Relaxed structures: Zn0.75Mg0.25Se/In0.125Al0.875P on GaAs0.6875P0.3125(110)

Each layer is strained to the substrate's lattice, and an alloy is one quasirandom cell.

Bulk In0.125Al0.875P, strained in its (110) plane (14 Al, 2 In and 16 P atoms), relaxed in r2SCAN+rVV10:
32
Lattice="7.897 0 0 0 11.168 0 0 0 7.7388" pbc="T T T"
P 5.921 4.198 0.967
Al 3.963 5.599 0.982
Al 7.882 5.601 0.981
P 2.073 9.692 0.968
P 5.823 9.668 0.976
Al 3.964 11.134 0.985
In 7.883 11.127 0.988
P 1.975 4.284 1.061
P 3.948 1.405 2.902
Al 1.99 2.816 2.916
Al 5.909 2.81 2.916
P 3.96 6.987 2.915
P 7.887 7.01 2.902
Al 1.99 8.348 2.919
Al 5.909 8.343 2.918
P 0.004 1.492 2.997
P 1.981 4.304 4.743
P 5.91 4.219 4.837
Al 3.962 5.598 4.824
Al 7.88 5.605 4.823
P 1.973 9.78 4.835
P 5.924 9.757 4.823
Al 3.964 11.138 4.82
Al 7.882 11.143 4.816
P 7.797 1.402 6.677
P 4.049 1.316 6.774
In 1.993 2.8 6.759
Al 5.905 2.807 6.758
P 3.949 6.965 6.76
P 7.896 6.989 6.771
Al 1.989 8.346 6.754
Al 5.908 8.342 6.752

A superlattice of the two layers (28 Al, 4 In, 8 Mg, 32 P, 32 Se and 24 Zn atoms), relaxed in r2SCAN:
128
Lattice="7.897 0 0 0 11.168 0 0 0 31.9961" pbc="T T T"
Zn 3.968 0.037 0.885
Zn 3.954 5.699 0.921
Zn 7.886 5.698 0.89
Zn 7.87 0.028 0.959
Se 5.923 4.173 1.006
Se 1.973 9.741 0.983
Se 5.917 9.696 1.035
Se 1.968 4.254 1.166
Se 3.945 1.341 2.957
Zn 5.929 2.731 3.012
Se 7.889 6.935 3.014
Se 3.949 6.953 3.039
Zn 1.962 8.354 3.008
Se 7.891 1.297 3.063
Zn 1.96 2.736 3.093
Zn 5.928 8.35 3.088
Se 1.934 9.698 5.046
Mg 3.958 0.016 5.112
Se 5.92 3.972 5.117
Mg 3.956 5.524 5.136
Mg 7.884 5.525 5.127
Zn 7.887 11.144 5.126
Se 1.972 3.994 5.181
Se 5.963 9.659 5.161
Se 0.001 1.292 7.212
Zn 5.937 2.731 7.233
Zn 5.928 8.348 7.243
Mg 1.963 8.384 7.214
Se 3.948 1.34 7.279
Zn 1.961 2.731 7.272
Se 3.987 6.895 7.263
Se 7.853 6.88 7.265
Se 1.965 4.119 9.288
Se 5.928 4.097 9.277
Zn 3.958 5.527 9.28
Zn 7.884 5.533 9.286
Se 5.922 9.72 9.272
Se 1.972 9.773 9.319
Zn 3.963 11.152 9.292
Zn 7.879 11.152 9.278
Se 3.953 1.349 11.293
Se 7.885 1.31 11.317
Zn 1.961 2.731 11.307
Zn 5.929 2.741 11.314
Se 7.894 6.928 11.284
Se 3.946 6.95 11.268
Zn 1.961 8.361 11.289
Zn 5.93 8.359 11.303
Se 1.935 9.674 13.348
Se 1.977 4.002 13.393
Se 5.914 3.977 13.414
Mg 3.959 5.52 13.361
Mg 7.88 5.52 13.403
Se 5.96 9.616 13.42
Zn 7.877 11.116 13.354
Mg 3.964 11.164 13.432
Se 0.001 1.395 15.354
Se 4.003 6.856 15.528
Mg 1.984 8.391 15.534
Se 3.948 1.37 15.595
Zn 1.966 2.868 15.585
Zn 5.932 2.863 15.628
Se 7.836 6.889 15.566
Zn 5.905 8.433 15.598
P 1.97 4.228 17.48
P 5.93 4.215 17.537
P 5.819 9.758 17.498
Al 3.953 0.01 17.619
Al 3.955 5.534 17.578
Al 7.893 5.546 17.599
P 2.092 9.778 17.571
In 0.005 11.148 17.581
Al 1.993 2.869 19.422
P 3.956 7.027 19.43
P 0.001 7.06 19.429
Al 5.909 8.394 19.418
P 3.957 1.478 19.482
P 0.005 1.556 19.544
Al 5.915 2.865 19.484
Al 1.996 8.409 19.471
P 1.984 4.363 21.254
P 5.926 9.794 21.347
Al 3.968 0.012 21.371
Al 7.884 0.019 21.36
P 5.917 4.283 21.394
Al 3.966 5.657 21.36
Al 7.885 5.667 21.362
P 1.976 9.826 21.397
P 7.798 1.451 23.221
P 4.055 1.371 23.311
In 1.996 2.854 23.277
Al 5.91 2.861 23.304
P 0.003 7.045 23.308
P 3.95 7.02 23.299
Al 1.991 8.4 23.307
Al 5.911 8.395 23.288
P 5.925 4.253 25.25
Al 7.885 5.654 25.249
Al 3.967 0.024 25.258
In 7.887 0.019 25.288
P 1.976 4.335 25.33
Al 3.965 5.65 25.256
P 2.078 9.75 25.253
P 5.825 9.725 25.251
P 3.949 1.47 27.161
Al 1.992 2.881 27.198
Al 5.91 2.87 27.198
P 3.961 7.03 27.192
P 7.89 7.063 27.162
Al 1.993 8.399 27.193
Al 5.909 8.393 27.19
P 0.005 1.555 27.303
P 1.979 4.361 29.045
Al 3.965 0.033 29.069
Al 7.881 0.038 29.13
P 5.92 4.274 29.126
Al 3.965 5.659 29.12
Al 7.882 5.665 29.083
P 5.924 9.824 29.089
P 1.974 9.851 29.094
P 4.054 1.372 31.001
In 1.967 2.761 30.988
Al 5.925 2.787 30.98
P -0.001 7.054 30.997
P 3.947 7.056 31.024
Al 1.973 8.373 30.955
Al 5.922 8.367 30.972
P 7.787 1.364 31.073
